Relaxed structures: Hf2InN

One point defect at a time was put into Hf2InN: Hf-on-In antisite; In interstitial; C interstitial. The perfect cell has 32 atoms. Its lattice was held, and the atoms relaxed.

A neutral Hf-on-In antisite in Hf2InN (P63/mmc), 32-atom cell, relaxed in r2SCAN:
{"group": "P-6m2", "cell": {"a": 6.465, "c": 14.796}, "sites": [["Hf", "1a", 0, 0, 0], ["Hf", "2g", 0, 0, 0.3368], ["Hf", "2i", "2/3", "1/3", 0.1632], ["Hf", "6n", 0.1646, 0.3293, 0.1686], ["Hf", "6n", 0.5003, 0.0006, 0.3355], ["In", "1f", "2/3", "1/3", 0.5], ["In", "3j", 0.0096, 0.5048, 0], ["In", "3k", 0.1674, 0.3348, 0.5], ["N", "2h", "1/3", "2/3", 0.2526], ["N", "6n", 0.3368, 0.1684, 0.2521]]}

A neutral Hf-on-In antisite in Hf2InN (P63/mmc), 32-atom cell, relaxed in PBEsol:
{"group": "P-6m2", "cell": {"a": 6.423, "c": 14.694}, "sites": [["Hf", "1e", "2/3", "1/3", 0], ["Hf", "2h", "1/3", "2/3", 0.164], ["Hf", "2i", "2/3", "1/3", 0.3363], ["Hf", "6n", 0.167, 0.334, 0.3354], ["Hf", "6n", 0.337, 0.1685, 0.1682], ["In", "1d", "1/3", "2/3", 0.5], ["In", "3j", 0.1627, 0.3253, 0], ["In", "3k", 0.3321, 0.166, 0.5], ["N", "2g", 0, 0, 0.2524], ["N", "6n", 0.0029, 0.5014, 0.252]]}

A neutral In interstitial in Hf2InN (P63/mmc), 32-atom cell, relaxed in r2SCAN:
{"group": "P-6", "cell": {"a": 6.465, "c": 14.796}, "sites": [["Hf", "2h", "1/3", "2/3", 0.1637], ["Hf", "2i", "2/3", "1/3", 0.3241], ["Hf", "6l", 0.1624, 0.3315, 0.3347], ["Hf", "6l", 0.3323, 0.1657, 0.1626], ["In", "1b", 0, 0, 0.5], ["In", "1d", "1/3", "2/3", 0.5], ["In", "1e", "2/3", "1/3", 0], ["In", "3j", 0.1652, 0.8317, 0], ["In", "3k", 0.432, 0.3312, 0.5], ["N", "2g", 0, 0, 0.2453], ["N", "6l", 0.006, 0.5044, 0.2459]]}

A neutral In interstitial in Hf2InN (P63/mmc), 32-atom cell, relaxed in PBEsol:
{"group": "P-6", "cell": {"a": 6.423, "c": 14.694}, "sites": [["Hf", "2h", "1/3", "2/3", 0.1636], ["Hf", "2i", "2/3", "1/3", 0.3243], ["Hf", "6l", 0.1626, 0.332, 0.3343], ["Hf", "6l", 0.3322, 0.1656, 0.1629], ["In", "1b", 0, 0, 0.5], ["In", "1d", "1/3", "2/3", 0.5], ["In", "1e", "2/3", "1/3", 0], ["In", "3j", 0.165, 0.8315, 0], ["In", "3k", 0.4319, 0.331, 0.5], ["N", "2g", 0, 0, 0.2458], ["N", "6l", 0.0055, 0.5042, 0.2462]]}

A neutral C interstitial in Hf2InN (P63/mmc), 32-atom cell, relaxed in r2SCAN:
{"group": "P3m1", "cell": {"a": 6.465, "c": 14.796}, "sites": [["C", "1a", 0, 0, 0.0215], ["Hf", "1b", "1/3", "2/3", 0.0878], ["Hf", "1b", "1/3", "2/3", 0.4198], ["Hf", "1c", "2/3", "1/3", 0.5853], ["Hf", "1c", "2/3", "1/3", 0.9213], ["Hf", "3d", 0.1615, 0.3231, 0.9204], ["Hf", "3d", 0.1669, 0.3338, 0.5881], ["Hf", "3d", 0.3318, 0.1659, 0.4189], ["Hf", "3d", 0.3385, 0.1693, 0.0909], ["In", "1b", "1/3", "2/3", 0.7537], ["In", "1c", "2/3", "1/3", 0.2568], ["In", "3d", 0.1684, 0.3368, 0.2546], ["In", "3d", 0.3438, 0.1719, 0.7516], ["N", "1a", 0, 0, 0.5042], ["N", "1a", 0, 0, 0.8492], ["N", "3d", 0.5003, 0.0006, 0.0067], ["N", "3d", 0.5004, 0.0007, 0.5022]]}

A neutral C interstitial in Hf2InN (P63/mmc), 32-atom cell, relaxed in PBEsol:
{"group": "P3m1", "cell": {"a": 6.423, "c": 14.694}, "sites": [["C", "1a", 0, 0, 0.0204], ["Hf", "1b", "1/3", "2/3", 0.0878], ["Hf", "1b", "1/3", "2/3", 0.4197], ["Hf", "1c", "2/3", "1/3", 0.5857], ["Hf", "1c", "2/3", "1/3", 0.9216], ["Hf", "3d", 0.1623, 0.3246, 0.9207], ["Hf", "3d", 0.1669, 0.3338, 0.5879], ["Hf", "3d", 0.332, 0.166, 0.4191], ["Hf", "3d", 0.3388, 0.1694, 0.0909], ["In", "1b", "1/3", "2/3", 0.7536], ["In", "1c", "2/3", "1/3", 0.2567], ["In", "3d", 0.1682, 0.3364, 0.2546], ["In", "3d", 0.3442, 0.1721, 0.7518], ["N", "1a", 0, 0, 0.5041], ["N", "1a", 0, 0, 0.8487], ["N", "3d", 0.5003, 0.0006, 0.5026], ["N", "3d", 0.5005, 0.001, 0.0063]]}
